Relaxed crystal structures

HgGeSb2 (I-42d), relaxed in HSE06+D3:
{"group": "I-42d", "cell": {"a": 6.283, "c": 12.125}, "sites": [["Hg", "4a", 0, 0, 0], ["Ge", "4b", 0, 0, 0.5], ["Sb", "8d", 0.268, 0.25, 0.125]]}

ZnGeAs2 (I-42d), relaxed in HSE06+D3:
{"group": "I-42d", "cell": {"a": 5.623, "c": 11.053}, "sites": [["Zn", "4a", 0, 0, 0], ["Ge", "4b", 0, 0, 0.5], ["As", "8d", 0.2529, 0.25, 0.125]]}
